Relaxed structures from a DFT study of SiI4 adsorbed on Si-terminated Mo3Si(110)

They can include metastable forms and reference structures, such as a clean host or a free molecule. Learned potentials proposed many of the starting structures, and made any amorphous part.

A slab (I4Mo48Si25), relaxed in rev-vdW-DF2 with the first 32 atoms held:
77
Lattice="11.9807 0 0 -3.9936 11.2955 0 0 0 25" pbc="T T F"
Si 5.99 0 6
Si 9.984 1.412 6
Si 1.997 2.824 6
Si 5.99 4.236 6
Si -1.997 5.648 6
Si 1.997 7.06 6
Si 5.99 8.472 6
Si -1.997 9.884 6
Mo 0.499 0.706 6.865
Mo 3.494 0.706 6.865
Mo -0.499 3.53 6.865
Mo 8.486 3.53 6.865
Mo 4.493 6.354 6.865
Mo 7.488 6.354 6.865
Mo 0.499 9.178 6.865
Mo 3.494 9.178 6.865
Mo 7.987 0.706 7.729
Mo 5.99 2.118 7.729
Mo 3.994 3.53 7.729
Mo 1.997 4.942 7.729
Mo 0 6.354 7.729
Mo -1.997 7.766 7.729
Mo 7.987 9.178 7.729
Mo 5.99 10.589 7.729
Mo 1.498 2.118 8.594
Mo 10.483 2.118 8.594
Mo 6.489 4.942 8.594
Mo 9.485 4.942 8.594
Mo 2.496 7.766 8.594
Mo 5.491 7.766 8.594
Mo -1.498 10.589 8.594
Mo 1.498 10.589 8.594
Si 0.01 0.013 9.437
Si 3.98 1.406 9.433
Si 7.996 2.838 9.437
Si 3.987 5.656 9.447
Si 7.986 7.045 9.433
Si 0.01 8.469 9.447
Si 3.984 9.87 9.435
Si 0.001 4.238 9.456
Mo 9.427 0.624 10.316
Mo 6.555 0.787 10.313
Mo 5.414 3.455 10.306
Mo 2.528 3.632 10.312
Mo -1.413 6.418 10.312
Mo -2.541 9.08 10.306
Mo 6.544 9.266 10.313
Mo 1.444 6.278 10.358
Mo 1.992 0.708 11.15
Mo 7.99 4.938 11.15
Mo 5.992 6.357 11.137
Mo 0.003 10.593 11.136
Mo -0.005 2.114 11.167
Mo 9.982 3.524 11.167
Mo 3.999 7.771 11.162
Mo 2 9.184 11.162
Mo 4.439 2.029 12.066
Mo 7.528 2.163 12.114
Mo 8.421 7.685 12.066
Mo 4.449 10.527 12.103
Mo 7.517 10.643 12.114
Mo 0.403 4.806 12.222
Mo 3.633 5.072 12.169
Mo -0.422 7.939 12.167
Si 6.026 0.059 12.69
Si 9.94 1.349 12.695
Si 2.083 2.893 12.664
Si 5.987 4.147 12.659
Si -1.96 5.753 12.663
Si 1.972 7.023 12.748
Si 6.034 8.525 12.69
Si -2.079 9.852 12.659
I 4.126 5.301 14.961
I -0.366 8.486 14.958
I 0.258 4.604 15.141
Si 1.782 6.754 15.223
I 2.194 7.341 17.654

A slab (I4Mo48Si25), relaxed in rev-vdW-DF2 with the first 32 atoms held:
77
Lattice="11.9807 0 0 -3.9936 11.2955 0 0 0 25" pbc="T T F"
Si 5.99 0 6
Si 9.984 1.412 6
Si 1.997 2.824 6
Si 5.99 4.236 6
Si -1.997 5.648 6
Si 1.997 7.06 6
Si 5.99 8.472 6
Si -1.997 9.884 6
Mo 0.499 0.706 6.865
Mo 3.494 0.706 6.865
Mo -0.499 3.53 6.865
Mo 8.486 3.53 6.865
Mo 4.493 6.354 6.865
Mo 7.488 6.354 6.865
Mo 0.499 9.178 6.865
Mo 3.494 9.178 6.865
Mo 7.987 0.706 7.729
Mo 5.99 2.118 7.729
Mo 3.994 3.53 7.729
Mo 1.997 4.942 7.729
Mo 0 6.354 7.729
Mo -1.997 7.766 7.729
Mo 7.987 9.178 7.729
Mo 5.99 10.589 7.729
Mo 1.498 2.118 8.594
Mo 10.483 2.118 8.594
Mo 6.489 4.942 8.594
Mo 9.485 4.942 8.594
Mo 2.496 7.766 8.594
Mo 5.491 7.766 8.594
Mo -1.498 10.589 8.594
Mo 1.498 10.589 8.594
Si 0.014 0.013 9.441
Si 3.987 1.403 9.447
Si 7.984 2.824 9.446
Si -0.006 4.223 9.436
Si 3.994 5.645 9.446
Si 7.986 7.058 9.444
Si 0.008 8.489 9.441
Si 3.984 9.874 9.436
Mo 9.414 0.629 10.308
Mo 6.547 0.791 10.316
Mo 5.444 3.462 10.34
Mo 2.557 3.612 10.316
Mo 1.449 6.261 10.308
Mo -1.455 6.45 10.307
Mo -2.559 9.088 10.325
Mo 6.566 9.25 10.307
Mo 9.982 3.526 11.136
Mo 7.991 4.944 11.148
Mo 5.992 6.358 11.148
Mo 3.991 7.763 11.136
Mo 1.994 0.698 11.165
Mo 0.008 2.119 11.155
Mo 1.995 9.185 11.155
Mo -0.006 10.584 11.165
Mo 4.437 2.039 12.07
Mo 0.451 4.864 12.078
Mo -0.458 7.83 12.096
Mo 4.435 10.519 12.079
Mo 7.535 10.649 12.096
Mo 7.609 2.253 12.177
Mo 3.581 5.101 12.176
Mo 8.383 7.62 12.191
Si 6.046 0.091 12.688
Si 9.976 1.327 12.665
Si 2.064 2.907 12.687
Si -1.925 5.69 12.663
Si 1.92 7.024 12.666
Si 6.006 8.554 12.663
Si -2.066 9.785 12.698
Si 5.967 4.204 12.764
I 8.165 2.647 14.966
I 3.766 5.759 14.964
Si 6.402 4.815 15.143
I 7.938 6.993 15.082
I 6.252 4.609 17.667

A slab (I4Mo48Si25), relaxed in rev-vdW-DF2 with the first 32 atoms held:
77
Lattice="11.9807 0 0 -3.9936 11.2955 0 0 0 25" pbc="T T F"
Si 5.99 0 6
Si 9.984 1.412 6
Si 1.997 2.824 6
Si 5.99 4.236 6
Si -1.997 5.648 6
Si 1.997 7.06 6
Si 5.99 8.472 6
Si -1.997 9.884 6
Mo 0.499 0.706 6.865
Mo 3.494 0.706 6.865
Mo -0.499 3.53 6.865
Mo 8.486 3.53 6.865
Mo 4.493 6.354 6.865
Mo 7.488 6.354 6.865
Mo 0.499 9.178 6.865
Mo 3.494 9.178 6.865
Mo 7.987 0.706 7.729
Mo 5.99 2.118 7.729
Mo 3.994 3.53 7.729
Mo 1.997 4.942 7.729
Mo 0 6.354 7.729
Mo -1.997 7.766 7.729
Mo 7.987 9.178 7.729
Mo 5.99 10.589 7.729
Mo 1.498 2.118 8.594
Mo 10.483 2.118 8.594
Mo 6.489 4.942 8.594
Mo 9.485 4.942 8.594
Mo 2.496 7.766 8.594
Mo 5.491 7.766 8.594
Mo -1.498 10.589 8.594
Mo 1.498 10.589 8.594
Si -0.001 0.003 9.446
Si 3.975 1.403 9.433
Si 7.995 2.836 9.439
Si 3.99 5.649 9.449
Si 7.98 7.047 9.441
Si 0.008 8.477 9.437
Si 3.988 9.869 9.433
Si -0.001 4.23 9.451
Mo 9.441 0.623 10.318
Mo 6.555 0.793 10.306
Mo 5.423 3.458 10.296
Mo 2.537 3.628 10.342
Mo 1.451 6.258 10.32
Mo -1.425 6.424 10.315
Mo -2.573 9.109 10.317
Mo 6.551 9.255 10.315
Mo 1.989 0.698 11.148
Mo -0.003 2.121 11.146
Mo 1.996 9.174 11.147
Mo -0.001 10.586 11.149
Mo 9.981 3.518 11.163
Mo 7.978 4.933 11.155
Mo 5.986 6.355 11.162
Mo 3.992 7.761 11.166
Mo 4.459 2.022 12.04
Mo 4.431 10.503 12.043
Mo 7.53 2.157 12.12
Mo 8.427 7.708 12.106
Mo -0.446 7.855 12.075
Mo 7.589 10.717 12.145
Mo 0.384 4.82 12.198
Mo 3.587 5.084 12.194
Si 6.039 0.055 12.678
Si 9.922 1.375 12.727
Si 2.051 2.82 12.707
Si 5.956 4.137 12.662
Si -2 5.741 12.662
Si 1.909 6.993 12.676
Si 6.044 8.552 12.693
Si -2.037 9.81 12.694
I 11.314 0.465 14.885
Si 2.113 3.235 15.065
I -0.096 4.611 15.068
I 3.812 5.207 15.143
I 2.628 1.88 17.105

A slab (I4Mo48Si25), relaxed in rev-vdW-DF2 with the first 32 atoms held:
77
Lattice="11.9807 0 0 -3.9936 11.2955 0 0 0 25" pbc="T T F"
Si 5.99 0 6
Si 9.984 1.412 6
Si 1.997 2.824 6
Si 5.99 4.236 6
Si -1.997 5.648 6
Si 1.997 7.06 6
Si 5.99 8.472 6
Si -1.997 9.884 6
Mo 0.499 0.706 6.865
Mo 3.494 0.706 6.865
Mo -0.499 3.53 6.865
Mo 8.486 3.53 6.865
Mo 4.493 6.354 6.865
Mo 7.488 6.354 6.865
Mo 0.499 9.178 6.865
Mo 3.494 9.178 6.865
Mo 7.987 0.706 7.729
Mo 5.99 2.118 7.729
Mo 3.994 3.53 7.729
Mo 1.997 4.942 7.729
Mo 0 6.354 7.729
Mo -1.997 7.766 7.729
Mo 7.987 9.178 7.729
Mo 5.99 10.589 7.729
Mo 1.498 2.118 8.594
Mo 10.483 2.118 8.594
Mo 6.489 4.942 8.594
Mo 9.485 4.942 8.594
Mo 2.496 7.766 8.594
Mo 5.491 7.766 8.594
Mo -1.498 10.589 8.594
Mo 1.498 10.589 8.594
Si 3.985 1.418 9.447
Si 7.987 2.837 9.437
Si 0.009 4.229 9.447
Si 3.995 5.65 9.446
Si 7.97 7.046 9.443
Si 0.012 8.475 9.437
Si 3.986 9.863 9.443
Si 7.984 11.291 9.436
Mo 9.443 0.609 10.306
Mo 6.534 0.802 10.305
Mo 5.405 3.464 10.322
Mo 1.464 6.25 10.323
Mo -1.421 6.428 10.305
Mo -2.573 9.106 10.306
Mo 6.548 9.26 10.321
Mo 2.558 3.617 10.372
Mo 1.993 0.687 11.125
Mo -0.017 2.108 11.126
Mo 9.978 3.525 11.139
Mo -0.003 10.583 11.139
Mo 7.982 4.942 11.151
Mo 5.982 6.351 11.17
Mo 3.994 7.757 11.17
Mo 1.999 9.173 11.151
Mo 7.547 2.189 12.074
Mo 8.437 7.711 12.093
Mo -0.452 7.845 12.075
Mo 4.458 10.525 12.093
Mo 4.429 1.94 12.177
Mo 0.353 4.821 12.178
Mo 7.603 10.753 12.174
Mo 3.619 5.12 12.252
Si 6.08 0.023 12.663
Si 9.923 1.363 12.683
Si 1.999 2.826 12.662
Si 5.965 4.131 12.678
Si -2.004 5.74 12.662
Si 1.906 7.001 12.679
Si 6.058 8.568 12.697
Si -2.024 9.81 12.683
I 0.166 0.215 14.969
I 4.374 1.314 14.979
I -0.222 4.562 14.981
Si 2.06 2.915 15.052
I 3.677 5.202 15.108
